Relaxed structures from a DFT study of Al substituting for Ni at the Σ11 (113)[1-10] symmetric tilt grain boundary in fluorite NiSi2

They can include metastable forms and reference structures, such as a clean host or a free molecule. Learned potentials proposed many of the starting structures, and made any amorphous part.

A periodic cell (1 Al, 31 Ni and 64 Si atoms), relaxed in r2SCAN:
96
Lattice="10.7722 0 0 0 10.7722 0 0 0 10.7722" pbc="T T T"
Si 1.334 1.351 1.349
Si 4.033 4.049 1.349
Si 6.736 6.721 1.35
Si 3.961 1.427 1.425
Si 6.81 1.423 1.425
Si 9.436 1.353 1.35
Si 1.329 4.058 1.352
Si 6.736 4.053 1.351
Si 9.441 4.056 1.352
Si 1.328 6.715 1.351
Si 4.034 6.723 1.351
Si 9.441 6.717 1.353
Si 3.96 9.346 1.424
Si 6.81 9.35 1.426
Si 1.334 9.422 1.35
Si 9.435 9.421 1.35
Ni 2.638 0.001 2.744
Ni 8.132 0.001 2.747
Ni 5.384 2.748 2.745
Ni 10.771 2.704 2.7
Ni 2.683 5.387 2.7
Ni 8.087 5.387 2.701
Ni 5.385 8.026 2.746
Ni 10.771 8.07 2.701
Si 4.032 1.351 4.049
Si 6.736 1.354 4.05
Si 1.343 4.041 4.038
Si 9.427 4.043 4.04
Si 1.343 6.732 4.039
Si 9.426 6.73 4.039
Si 4.033 9.422 4.049
Si 6.736 9.42 4.05
Si 1.328 1.355 4.055
Si 9.442 1.355 4.055
Si 4.031 4.059 4.055
Si 6.739 4.057 4.055
Si 4.03 6.714 4.055
Si 6.74 6.717 4.055
Si 1.327 9.418 4.054
Si 9.442 9.419 4.055
Ni 5.385 0 5.384
Ni 10.771 0.001 5.384
Ni 2.681 2.704 5.383
Ni 8.087 2.704 5.385
Ni 5.385 5.387 5.384
Ni 10.771 5.387 5.384
Ni 2.682 8.069 5.383
Ni 8.088 8.07 5.384
Si 1.328 1.355 6.712
Si 4.033 1.353 6.718
Si 6.736 1.352 6.718
Si 9.442 1.355 6.713
Si 1.343 4.043 6.728
Si 9.426 4.042 6.729
Si 4.03 4.057 6.712
Si 6.739 4.059 6.713
Si 1.343 6.73 6.728
Si 4.03 6.717 6.713
Si 6.739 6.714 6.713
Si 9.426 6.732 6.729
Si 1.327 9.418 6.712
Si 4.033 9.419 6.718
Si 6.737 9.422 6.718
Si 9.442 9.418 6.713
Ni 2.637 0.001 8.021
Ni 8.131 0 8.023
Ni 5.384 2.747 8.022
Ni 5.385 8.025 8.022
Ni 10.77 2.703 8.067
Ni 2.682 5.387 8.066
Ni 8.087 5.387 8.068
Ni 10.77 8.07 8.067
Si 3.96 1.423 9.342
Si 6.81 1.427 9.343
Si 3.96 9.35 9.343
Si 6.809 9.347 9.342
Si 1.334 1.352 9.417
Si 9.435 1.352 9.418
Si 6.735 4.05 9.417
Si 1.328 4.056 9.415
Si 4.034 4.053 9.418
Si 9.441 4.058 9.416
Si 1.328 6.717 9.415
Si 4.033 6.72 9.417
Si 6.737 6.724 9.418
Si 9.44 6.716 9.416
Si 1.334 9.421 9.417
Si 9.435 9.422 9.418
Al 5.385 0 10.77
Ni 10.771 0.001 10.77
Ni 2.639 2.745 10.769
Ni 8.129 2.746 10.771
Ni 5.385 5.387 10.77
Ni 10.771 5.387 10.77
Ni 2.64 8.027 10.769
Ni 8.13 8.028 10.771

A periodic cell (1 Al, 41 Ni and 84 Si atoms), relaxed in r2SCAN with the first 21 atoms held:
126
Lattice="5.7128 -6.3158 0 5.7128 6.3158 0 0 0 23.3645" pbc="T T T"
Si 3.197 -3.366 0
Si 7.006 -3.366 0
Si 5.135 -1.866 0
Si 8.944 -1.866 0
Ni 1.745 0.496 0
Ni 5.553 0.496 0
Ni 9.362 0.496 0
Si 5.102 2.95 0
Si 7.039 4.45 0
Si 3.672 -0.09 1.33
Si 7.48 -0.09 1.33
Si 11.289 -0.09 1.33
Ni 3.865 -2.356 1.942
Ni 7.674 -2.356 1.942
Ni 5.769 3.96 1.942
Ni 3.865 -2.356 21.422
Ni 7.674 -2.356 21.422
Ni 5.769 3.96 21.422
Si 3.672 -0.09 22.034
Si 7.48 -0.09 22.034
Si 11.289 -0.09 22.034
Si 1.854 1.624 2.083
Si 5.671 1.626 2.082
Si 9.478 1.625 2.079
Si 3.837 3.442 3.049
Si 5.74 -2.878 3.056
Si 7.645 3.441 3.054
Ni 5.678 -5.232 3.341
Ni 3.779 1.087 3.333
Ni 7.598 1.084 3.333
Si 7.615 -1.18 3.849
Si 3.804 -1.179 3.857
Si 5.708 5.134 3.851
Si 1.877 0.539 4.55
Si 5.698 0.534 4.537
Si 9.498 0.539 4.567
Ni 1.903 -1.707 5.131
Ni 5.718 -1.71 5.132
Ni 9.523 -1.714 5.133
Si 5.678 -4.02 5.331
Si 3.783 2.294 5.314
Si 7.608 2.297 5.322
Si 3.807 -2.28 6.321
Si 7.623 -2.267 6.311
Si 5.714 4.045 6.315
Ni 1.862 1.727 6.509
Ni 5.718 1.723 6.486
Ni 9.494 1.73 6.532
Si 1.876 -0.535 7.101
Si 5.725 -0.531 7.093
Si 9.513 -0.518 7.091
Si 3.809 1.165 7.66
Si 5.668 -5.121 7.814
Si 7.595 1.203 7.812
Ni 3.804 -1.067 8.316
Ni 7.642 -1.064 8.348
Ni 5.689 5.243 8.346
Si 7.462 -3.408 8.545
Si 3.718 -3.429 8.615
Si 5.632 2.879 8.557
Si 1.907 -1.589 9.605
Si 5.736 -1.582 9.568
Ni 5.599 -3.924 9.743
Si 9.557 -1.492 9.674
Ni 7.473 2.392 9.742
Al 3.581 2.198 9.922
Si 5.816 -6.187 10.363
Si 7.71 0.138 10.375
Si 3.907 -0.144 10.475
Si 6.258 -2.831 11.646
Si 4.347 -4.382 11.695
Ni 5.863 -0.464 11.735
Si 6.214 1.918 11.708
Si 8.177 3.394 11.691
Ni 2.012 -0.471 11.764
Ni 9.649 -0.418 11.759
Si 4.317 3.48 11.816
Si 2.124 1.858 12.319
Si 0.102 0.093 13.047
Si 3.943 0.117 13.072
Si 7.727 0.137 13.054
Ni 5.731 -3.954 13.602
Ni 7.546 2.386 13.643
Si 1.929 -1.614 13.824
Si 5.747 -1.6 13.811
Ni 3.774 2.405 13.753
Si 9.544 -1.559 13.868
Si 3.803 -3.425 14.731
Si 7.592 -3.388 14.814
Si 5.711 2.923 14.806
Ni 3.832 -1.08 15.06
Ni 7.619 -1.061 15.072
Ni 5.734 5.276 15.077
Si 5.717 -5.101 15.568
Si 3.832 1.184 15.626
Si 7.612 1.21 15.566
Si 1.925 -0.516 16.283
Si 5.723 -0.515 16.295
Si 9.529 -0.507 16.291
Ni 1.898 1.741 16.838
Ni 9.52 1.742 16.82
Ni 5.722 1.736 16.866
Si 3.823 -2.277 17.057
Si 7.629 -2.262 17.084
Si 5.73 4.049 17.073
Si 5.704 -4.012 18.027
Si 3.805 2.306 18.037
Si 7.624 2.308 18.031
Ni 1.922 -1.7 18.242
Ni 5.722 -1.707 18.249
Ni 9.535 -1.699 18.244
Si 1.897 0.547 18.81
Si 5.708 0.542 18.822
Si 9.516 0.553 18.801
Si 3.814 -1.174 19.517
Si 7.623 -1.172 19.521
Si 5.721 5.142 19.517
Ni 5.697 -5.222 20.019
Ni 3.792 1.094 20.025
Ni 7.609 1.094 20.023
Si 5.743 -2.875 20.318
Si 3.839 3.445 20.316
Si 7.649 3.444 20.314
Si 1.866 1.627 21.282
Si 5.679 1.628 21.281
Si 9.488 1.629 21.282

A periodic cell (1 Al, 41 Ni and 84 Si atoms), relaxed in r2SCAN with the first 21 atoms held:
126
Lattice="5.7128 -6.3158 0 5.7128 6.3158 0 0 0 23.3645" pbc="T T T"
Si 3.197 -3.366 0
Si 7.006 -3.366 0
Si 5.135 -1.866 0
Si 8.944 -1.866 0
Ni 1.745 0.496 0
Ni 5.553 0.496 0
Ni 9.362 0.496 0
Si 5.102 2.95 0
Si 7.039 4.45 0
Si 3.672 -0.09 1.33
Si 7.48 -0.09 1.33
Si 11.289 -0.09 1.33
Ni 3.865 -2.356 1.942
Ni 7.674 -2.356 1.942
Ni 5.769 3.96 1.942
Ni 3.865 -2.356 21.422
Ni 7.674 -2.356 21.422
Ni 5.769 3.96 21.422
Si 3.672 -0.09 22.034
Si 7.48 -0.09 22.034
Si 11.289 -0.09 22.034
Si 1.864 1.626 2.087
Si 5.671 1.626 2.085
Si 9.481 1.626 2.085
Si 5.742 -2.881 3.047
Si 3.839 3.441 3.054
Si 7.647 3.439 3.054
Ni 5.692 -5.23 3.344
Ni 3.787 1.09 3.347
Ni 7.595 1.087 3.342
Si 3.806 -1.178 3.85
Si 7.62 -1.18 3.852
Si 5.715 5.135 3.854
Si 1.889 0.54 4.562
Si 5.699 0.54 4.562
Si 9.507 0.541 4.562
Ni 1.913 -1.711 5.132
Ni 5.713 -1.716 5.111
Ni 9.533 -1.71 5.128
Si 5.696 -4.02 5.337
Si 3.792 2.299 5.342
Si 7.604 2.298 5.335
Si 3.82 -2.278 6.314
Si 7.62 -2.284 6.291
Si 5.722 4.041 6.318
Ni 1.887 1.73 6.526
Ni 5.7 1.735 6.527
Ni 9.507 1.731 6.527
Si 1.917 -0.519 7.089
Si 5.704 -0.521 7.064
Si 9.531 -0.522 7.089
Si 5.702 -5.109 7.804
Si 3.802 1.196 7.795
Si 7.61 1.212 7.795
Ni 3.827 -1.065 8.312
Ni 7.602 -1.075 8.261
Ni 5.736 5.251 8.317
Si 3.787 -3.417 8.603
Si 7.591 -3.425 8.6
Si 5.687 2.892 8.606
Si 9.537 -1.663 9.498
Si 1.951 -1.59 9.568
Si 5.739 -1.606 9.568
Ni 5.668 -3.919 9.729
Ni 3.755 2.349 9.72
Ni 7.575 2.399 9.729
Si 7.615 0.13 10.216
Si 3.971 0.1 10.343
Si 0.282 0.172 10.298
Si 4.36 -4.196 11.683
Si 6.38 -2.885 11.682
Ni 5.895 -0.499 11.684
Ni 2.107 -0.45 11.681
Al 9.64 -0.344 11.682
Si 2.508 1.895 11.681
Si 6.359 1.857 11.683
Si 4.508 3.295 11.68
Si 8.2 3.5 11.681
Si 3.969 0.101 13.023
Si 0.28 0.173 13.065
Si 7.615 0.128 13.153
Ni 5.67 -3.92 13.637
Ni 3.755 2.349 13.643
Ni 7.578 2.396 13.635
Si 1.95 -1.592 13.796
Si 5.736 -1.609 13.799
Si 9.531 -1.664 13.867
Si 3.79 -3.416 14.763
Si 7.593 -3.425 14.766
Si 5.69 2.891 14.757
Ni 5.733 5.249 15.044
Ni 3.824 -1.066 15.053
Ni 7.598 -1.078 15.107
Si 5.703 -5.111 15.561
Si 3.801 1.196 15.569
Si 7.61 1.21 15.572
Si 1.914 -0.519 16.275
Si 5.702 -0.522 16.302
Si 9.53 -0.521 16.274
Ni 1.885 1.73 16.839
Ni 5.699 1.734 16.837
Ni 9.507 1.731 16.837
Si 5.72 4.04 17.047
Si 3.819 -2.278 17.052
Si 7.617 -2.285 17.077
Si 5.696 -4.018 18.027
Si 3.792 2.301 18.021
Si 7.603 2.298 18.028
Ni 1.911 -1.711 18.233
Ni 9.532 -1.709 18.237
Ni 5.711 -1.715 18.256
Si 1.889 0.539 18.803
Si 5.699 0.541 18.804
Si 9.506 0.541 18.803
Si 3.803 -1.176 19.514
Si 7.619 -1.179 19.513
Si 5.714 5.136 19.51
Ni 5.692 -5.229 20.022
Ni 3.787 1.092 20.018
Ni 7.596 1.088 20.023
Si 5.741 -2.881 20.318
Si 3.838 3.442 20.31
Si 7.645 3.439 20.309
Si 1.864 1.628 21.277
Si 5.671 1.627 21.279
Si 9.482 1.627 21.278

A periodic cell (1 Al, 41 Ni and 84 Si atoms), relaxed in r2SCAN with the first 21 atoms held:
126
Lattice="5.7128 -6.3158 0 5.7128 6.3158 0 0 0 23.3645" pbc="T T T"
Si 3.197 -3.366 0
Si 7.006 -3.366 0
Si 5.135 -1.866 0
Si 8.944 -1.866 0
Ni 1.745 0.496 0
Ni 5.553 0.496 0
Ni 9.362 0.496 0
Si 5.102 2.95 0
Si 7.039 4.45 0
Si 3.672 -0.09 1.33
Si 7.48 -0.09 1.33
Si 11.289 -0.09 1.33
Ni 3.865 -2.356 1.942
Ni 7.674 -2.356 1.942
Ni 5.769 3.96 1.942
Ni 3.865 -2.356 21.422
Ni 7.674 -2.356 21.422
Ni 5.769 3.96 21.422
Si 3.672 -0.09 22.034
Si 7.48 -0.09 22.034
Si 11.289 -0.09 22.034
Si 1.866 1.622 2.083
Si 5.681 1.623 2.081
Si 9.475 1.621 2.081
Si 7.649 3.412 3.037
Si 5.746 -2.878 3.064
Si 3.835 3.447 3.08
Ni 5.681 -5.237 3.335
Ni 3.806 1.087 3.339
Ni 7.599 1.069 3.334
Si 3.824 -1.184 3.85
Si 7.621 -1.192 3.866
Si 5.703 5.122 3.872
Si 1.895 0.493 4.504
Si 5.708 0.531 4.574
Si 9.505 0.533 4.568
Ni 1.924 -1.76 5.091
Ni 5.725 -1.721 5.17
Ni 9.517 -1.697 5.209
Si 5.692 -4.045 5.333
Si 3.815 2.294 5.334
Si 7.616 2.262 5.337
Si 3.806 -2.302 6.303
Si 5.756 4.036 6.333
Si 7.613 -2.258 6.395
Ni 1.9 1.656 6.427
Ni 5.724 1.732 6.53
Ni 9.499 1.676 6.563
Si 1.972 -0.548 7.027
Si 9.49 -0.573 7.225
Si 5.808 -0.53 7.158
Si 3.811 1.19 7.746
Si 5.747 -5.139 7.768
Si 7.589 1.069 7.817
Ni 3.836 -1.06 8.309
Ni 5.891 5.255 8.323
Si 7.576 -3.503 8.397
Si 3.763 -3.41 8.553
Si 5.772 2.896 8.624
Si 9.662 -1.547 9.482
Si 2.012 -1.606 9.63
Si 5.633 -1.469 9.646
Ni 3.753 2.501 9.574
Ni 5.678 -3.825 9.681
Ni 7.657 2.239 9.786
Si 7.57 -0.089 10.315
Si 0.137 0.098 10.333
Si 3.774 0.296 10.348
Al 7.634 -2.781 10.779
Si 9.616 1.563 10.871
Ni 9.553 -0.608 11.639
Si 2.576 -2.788 11.711
Ni 1.931 -0.367 11.73
Si 6.289 1.897 11.716
Si 4.329 3.224 11.691
Si 4.995 -2.808 11.751
Ni 5.635 -0.369 11.755
Si 1.9 1.839 12.508
Si 5.672 -6.186 13.006
Si 7.664 0.122 12.997
Si 3.816 0.181 13.064
Ni 7.579 2.43 13.589
Ni 5.704 -3.901 13.664
Si 5.707 -1.552 13.818
Si 9.53 -1.621 13.783
Si 1.884 -1.547 13.799
Ni 3.74 2.389 13.754
Si 3.773 -3.4 14.749
Si 7.569 -3.349 14.814
Si 5.703 2.921 14.758
Ni 7.618 -1.019 15.033
Ni 5.701 5.282 15.045
Ni 3.792 -1.054 15.07
Si 7.605 1.245 15.538
Si 5.678 -5.093 15.581
Si 3.806 1.198 15.631
Si 1.888 -0.494 16.277
Si 5.706 -0.494 16.271
Si 9.512 -0.499 16.267
Ni 9.493 1.748 16.839
Ni 1.876 1.763 16.839
Ni 5.714 1.753 16.848
Si 5.71 4.06 17.042
Si 3.798 -2.267 17.057
Si 7.613 -2.233 17.059
Si 5.684 -4.001 18.028
Si 3.795 2.309 18.029
Si 7.604 2.319 18.031
Ni 1.896 -1.687 18.236
Ni 5.71 -1.689 18.23
Ni 9.519 -1.697 18.23
Si 1.884 0.56 18.807
Si 5.7 0.557 18.809
Si 9.502 0.552 18.8
Si 3.803 -1.17 19.511
Si 7.612 -1.169 19.516
Si 5.704 5.145 19.512
Ni 5.686 -5.219 20.021
Ni 3.785 1.096 20.022
Ni 7.598 1.096 20.024
Si 5.74 -2.865 20.308
Si 3.836 3.45 20.307
Si 7.644 3.448 20.31
Si 1.861 1.628 21.28
Si 5.671 1.628 21.279
Si 9.481 1.628 21.28

A periodic cell (42 Ni and 84 Si atoms), relaxed in r2SCAN with the first 21 atoms held:
126
Lattice="5.7128 -6.3158 0 5.7128 6.3158 0 0 0 23.3645" pbc="T T T"
Si 3.197 -3.366 0
Si 7.006 -3.366 0
Si 5.135 -1.866 0
Si 8.944 -1.866 0
Ni 1.745 0.496 0
Ni 5.553 0.496 0
Ni 9.362 0.496 0
Si 5.102 2.95 0
Si 7.039 4.45 0
Si 3.672 -0.09 1.33
Si 7.48 -0.09 1.33
Si 11.289 -0.09 1.33
Ni 3.865 -2.356 1.942
Ni 7.674 -2.356 1.942
Ni 5.769 3.96 1.942
Ni 3.865 -2.356 21.422
Ni 7.674 -2.356 21.422
Ni 5.769 3.96 21.422
Si 3.672 -0.09 22.034
Si 7.48 -0.09 22.034
Si 11.289 -0.09 22.034
Si 1.863 1.62 2.09
Si 5.679 1.621 2.087
Si 9.473 1.618 2.087
Si 7.647 3.411 3.049
Si 5.744 -2.886 3.07
Si 3.833 3.436 3.083
Ni 5.679 -5.243 3.344
Ni 3.803 1.079 3.346
Ni 7.596 1.067 3.346
Si 3.817 -1.194 3.862
Si 7.617 -1.203 3.875
Si 5.698 5.114 3.88
Si 1.892 0.494 4.522
Si 5.704 0.518 4.583
Si 9.502 0.516 4.578
Ni 1.913 -1.761 5.114
Ni 5.72 -1.737 5.176
Ni 9.512 -1.722 5.209
Si 5.681 -4.061 5.35
Si 3.811 2.27 5.354
Si 7.606 2.251 5.358
Si 3.8 -2.327 6.312
Si 5.742 4.004 6.342
Si 7.608 -2.275 6.416
Ni 1.889 1.655 6.458
Ni 5.721 1.692 6.564
Ni 9.485 1.651 6.581
Si 1.943 -0.566 7.066
Si 5.805 -0.573 7.184
Si 9.463 -0.599 7.232
Si 5.744 -5.17 7.782
Si 3.785 1.151 7.765
Si 7.586 1.042 7.871
Ni 3.828 -1.107 8.32
Ni 5.822 5.214 8.336
Si 7.576 -3.469 8.473
Si 3.773 -3.44 8.57
Si 5.745 2.874 8.643
Si 9.568 -1.598 9.502
Si 1.981 -1.617 9.642
Si 5.68 -1.511 9.619
Ni 3.752 2.42 9.594
Ni 5.683 -3.919 9.691
Ni 7.637 2.288 9.808
Si 7.562 -0.025 10.338
Si 0.109 0.057 10.346
Si 3.804 0.235 10.346
Ni 7.606 -2.483 10.547
Si 9.607 1.604 10.916
Ni 9.553 -0.564 11.636
Si 2.616 -2.803 11.727
Si 5.191 -2.796 11.706
Ni 5.658 -0.358 11.734
Ni 1.948 -0.345 11.703
Si 6.155 1.959 11.733
Si 4.101 3.326 11.664
Si 1.932 2.009 12.178
Si 5.71 -6.172 12.988
Si 3.808 0.196 13.043
Si 7.656 0.152 13.003
Ni 5.782 -3.896 13.604
Ni 7.564 2.452 13.585
Ni 3.714 2.405 13.705
Si 9.529 -1.585 13.781
Si 1.89 -1.522 13.779
Si 5.717 -1.537 13.801
Si 3.805 -3.398 14.703
Si 5.685 2.939 14.74
Si 7.583 -3.341 14.799
Ni 7.619 -1.008 15.035
Ni 5.702 5.294 15.036
Ni 3.805 -1.056 15.051
Si 5.704 -5.077 15.541
Si 7.606 1.258 15.526
Si 3.798 1.207 15.584
Si 1.896 -0.499 16.263
Si 5.707 -0.489 16.262
Si 9.519 -0.488 16.258
Ni 1.886 1.761 16.835
Ni 5.703 1.76 16.824
Ni 9.509 1.76 16.808
Si 3.805 -2.26 17.038
Si 7.616 -2.232 17.048
Si 5.712 4.07 17.03
Si 5.691 -3.999 18.016
Si 3.797 2.314 18.021
Si 7.607 2.319 18.008
Ni 1.9 -1.689 18.228
Ni 5.712 -1.686 18.224
Ni 9.522 -1.69 18.224
Si 1.887 0.56 18.799
Si 5.698 0.563 18.793
Si 9.508 0.561 18.781
Si 3.803 -1.171 19.505
Si 7.613 -1.167 19.51
Si 5.708 5.147 19.507
Ni 5.686 -5.217 20.017
Ni 3.787 1.096 20.02
Ni 7.599 1.099 20.009
Si 5.741 -2.863 20.302
Si 7.646 3.45 20.302
Si 3.837 3.452 20.3
Si 1.862 1.629 21.277
Si 5.673 1.628 21.275
Si 9.479 1.628 21.276

A periodic cell (1 Al, 41 Ni and 84 Si atoms), relaxed in r2SCAN with the first 21 atoms held:
126
Lattice="5.7128 -6.3158 0 5.7128 6.3158 0 0 0 23.3645" pbc="T T T"
Si 3.197 -3.366 0
Si 7.006 -3.366 0
Si 5.135 -1.866 0
Si 8.944 -1.866 0
Ni 1.745 0.496 0
Ni 5.553 0.496 0
Ni 9.362 0.496 0
Si 5.102 2.95 0
Si 7.039 4.45 0
Si 3.672 -0.09 1.33
Si 7.48 -0.09 1.33
Si 11.289 -0.09 1.33
Ni 3.865 -2.356 1.942
Ni 7.674 -2.356 1.942
Ni 5.769 3.96 1.942
Ni 3.865 -2.356 21.422
Ni 7.674 -2.356 21.422
Ni 5.769 3.96 21.422
Si 3.672 -0.09 22.034
Si 7.48 -0.09 22.034
Si 11.289 -0.09 22.034
Si 1.863 1.626 2.081
Si 5.676 1.627 2.082
Si 9.482 1.626 2.083
Si 5.743 -2.875 3.049
Si 3.841 3.44 3.053
Si 7.648 3.446 3.057
Ni 5.694 -5.228 3.341
Ni 3.787 1.09 3.33
Ni 7.6 1.093 3.346
Si 7.624 -1.168 3.837
Si 3.811 -1.176 3.852
Si 5.723 5.138 3.851
Si 1.898 0.542 4.554
Si 5.694 0.547 4.554
Si 9.513 0.55 4.564
Ni 1.916 -1.704 5.131
Ni 5.725 -1.703 5.121
Ni 9.544 -1.704 5.121
Si 5.702 -4.014 5.324
Si 3.812 2.288 5.33
Si 7.612 2.306 5.339
Si 7.638 -2.246 6.25
Si 3.823 -2.256 6.325
Si 5.733 4.031 6.323
Ni 1.901 1.731 6.512
Ni 5.717 1.72 6.516
Ni 9.521 1.752 6.53
Si 1.913 -0.527 7.098
Si 5.733 -0.518 7.088
Si 9.541 -0.502 7.074
Si 5.691 -5.128 7.782
Si 7.618 1.196 7.792
Si 3.812 1.282 7.924
Ni 7.69 -1.086 8.329
Ni 3.836 -1.042 8.325
Ni 5.705 5.239 8.328
Si 7.546 -3.362 8.433
Si 3.768 -3.427 8.621
Si 5.567 2.881 8.628
Si 5.77 -1.589 9.544
Si 1.929 -1.607 9.575
Ni 5.716 -3.942 9.726
Si 9.578 -1.623 9.653
Ni 7.49 2.386 9.702
Si 5.79 -6.229 10.334
Si 7.733 0.128 10.34
Si 3.954 -0.097 10.424
Al 2.534 1.909 10.419
Si 4.335 -4.396 11.646
Si 6.226 1.896 11.623
Si 6.251 -2.853 11.673
Ni 5.862 -0.48 11.695
Ni 2.013 -0.442 11.722
Ni 9.628 -0.421 11.7
Si 4.24 3.269 11.654
Si 8.179 3.39 11.662
Si 1.925 1.716 12.705
Si 0.035 0.03 13.03
Si 7.723 0.126 13.025
Si 3.959 0.1 13.062
Ni 5.667 -3.975 13.627
Ni 7.52 2.378 13.602
Si 1.922 -1.627 13.801
Si 5.73 -1.598 13.806
Si 9.531 -1.614 13.78
Ni 3.755 2.38 13.76
Si 3.755 -3.442 14.74
Si 5.694 2.903 14.787
Si 7.572 -3.37 14.856
Ni 7.613 -1.067 15.046
Ni 3.815 -1.094 15.058
Ni 5.714 5.255 15.052
Si 7.592 1.204 15.54
Si 5.675 -5.126 15.594
Si 3.82 1.167 15.641
Si 1.904 -0.524 16.272
Si 5.714 -0.525 16.288
Si 9.514 -0.527 16.269
Ni 1.875 1.738 16.838
Ni 9.487 1.726 16.826
Ni 5.712 1.726 16.86
Si 3.81 -2.289 17.055
Si 7.62 -2.255 17.092
Si 5.72 4.038 17.057
Si 5.68 -4.02 18.029
Si 3.794 2.297 18.034
Si 7.605 2.301 18.034
Ni 1.909 -1.703 18.235
Ni 5.712 -1.713 18.245
Ni 9.53 -1.708 18.237
Si 1.885 0.542 18.81
Si 5.701 0.538 18.82
Si 9.503 0.543 18.801
Si 3.804 -1.177 19.514
Si 7.616 -1.175 19.522
Si 5.712 5.138 19.515
Ni 5.686 -5.225 20.02
Ni 3.784 1.091 20.023
Ni 7.6 1.09 20.027
Si 5.739 -2.877 20.317
Si 3.837 3.443 20.314
Si 7.645 3.443 20.311
Si 1.859 1.626 21.281
Si 5.672 1.627 21.281
Si 9.481 1.627 21.283

A slab (1 Al, 41 Ni and 84 Si atoms), relaxed in r2SCAN with the first 21 atoms held:
126
Lattice="5.7128 -6.3158 0 5.7128 6.3158 0 0 0 35.05" pbc="T T F"
Ni 3.911 -2.376 16.39
Ni 7.72 -2.376 16.39
Ni 5.816 3.94 16.39
Si 3.719 -0.104 16.989
Si 7.528 -0.104 16.989
Si 5.624 6.212 16.989
Si 3.239 -3.394 18.323
Si 7.047 -3.394 18.323
Si 5.179 -1.893 18.329
Si 8.988 -1.893 18.329
Ni 1.791 0.472 18.328
Ni 5.599 0.472 18.328
Ni 9.408 0.472 18.328
Si 5.143 2.922 18.323
Si 7.084 4.423 18.329
Si 3.718 -0.099 19.673
Si 7.527 -0.099 19.673
Si 5.623 6.217 19.673
Ni 3.9 -2.373 20.252
Ni 7.709 -2.373 20.252
Ni 5.804 3.943 20.252
Si 3.837 3.288 6.404
Si 5.764 -2.757 6.474
Al 9.556 -0.473 6.461
Si 7.626 3.562 6.477
Ni 1.921 -0.453 6.932
Ni 5.762 -0.455 6.934
Si 9.55 2.046 6.969
Si 1.928 1.88 7.052
Si 5.742 1.877 7.061
Si 3.841 0.113 7.947
Si 5.75 -6.252 8.019
Si 7.648 0.063 8.015
Ni 5.712 -3.98 8.532
Ni 7.677 2.337 8.529
Ni 3.838 2.428 8.571
Si 1.952 -1.671 8.813
Si 5.734 -1.673 8.815
Si 9.556 -1.591 8.794
Si 3.837 -3.387 9.7
Si 7.625 -3.416 9.691
Si 5.763 2.898 9.691
Ni 3.842 -1.065 10.035
Ni 7.642 -1.114 10.056
Ni 5.756 5.2 10.057
Si 5.74 -5.151 10.483
Si 3.835 1.199 10.478
Si 7.646 1.165 10.482
Si 5.743 -0.551 11.243
Si 9.555 -0.564 11.24
Si 1.942 -0.549 11.244
Ni 1.92 1.72 11.739
Ni 5.747 1.719 11.739
Ni 9.546 1.721 11.728
Si 3.848 -2.285 12.031
Si 7.658 -2.298 12.044
Si 5.753 4.017 12.044
Si 3.834 2.285 12.946
Si 5.734 -4.035 12.957
Si 7.645 2.281 12.958
Ni 1.946 -1.731 13.213
Ni 5.749 -1.731 13.214
Ni 9.561 -1.726 13.219
Si 1.93 0.527 13.732
Si 5.744 0.527 13.732
Si 9.549 0.532 13.733
Si 3.844 -1.198 14.48
Si 7.652 -1.198 14.482
Si 5.75 5.117 14.481
Ni 3.83 1.078 14.948
Ni 5.733 -5.24 14.958
Ni 7.639 1.076 14.959
Si 5.787 -2.894 15.275
Si 3.883 3.422 15.275
Si 7.692 3.422 15.274
Si 1.906 1.607 16.231
Si 5.712 1.607 16.231
Si 9.522 1.608 16.233
Si 1.896 1.614 20.427
Si 5.703 1.614 20.426
Si 9.512 1.614 20.427
Si 5.775 -2.888 21.382
Si 3.871 3.427 21.382
Si 7.679 3.428 21.382
Ni 5.723 -5.227 21.698
Ni 3.818 1.089 21.699
Ni 7.627 1.089 21.698
Si 3.832 -1.189 22.165
Si 7.641 -1.188 22.165
Si 5.737 5.127 22.165
Si 1.921 0.548 22.94
Si 5.729 0.548 22.94
Si 9.538 0.548 22.939
Ni 1.93 -1.717 23.414
Ni 5.739 -1.717 23.414
Ni 9.547 -1.716 23.413
Si 5.727 -4.017 23.712
Si 3.822 2.3 23.712
Si 7.631 2.299 23.712
Si 3.834 -2.265 24.617
Si 7.643 -2.266 24.617
Si 5.739 4.05 24.617
Ni 1.918 1.759 24.919
Ni 5.727 1.759 24.919
Ni 9.535 1.759 24.918
Si 1.93 -0.53 25.399
Si 5.738 -0.53 25.399
Si 9.547 -0.53 25.399
Si 5.728 -5.104 26.186
Si 3.824 1.211 26.186
Si 7.633 1.212 26.185
Ni 3.834 -1.063 26.529
Ni 7.642 -1.063 26.529
Ni 5.738 5.253 26.529
Si 3.832 -3.354 27.045
Si 7.64 -3.353 27.045
Si 5.736 2.962 27.045
Si 1.925 -1.544 27.979
Si 5.734 -1.545 27.979
Si 9.542 -1.544 27.979
Ni 5.736 -3.907 28.076
Ni 3.831 2.408 28.076
Ni 7.64 2.408 28.076
Si 5.739 -6.203 28.563
Si 3.835 0.113 28.564
Si 7.644 0.113 28.563
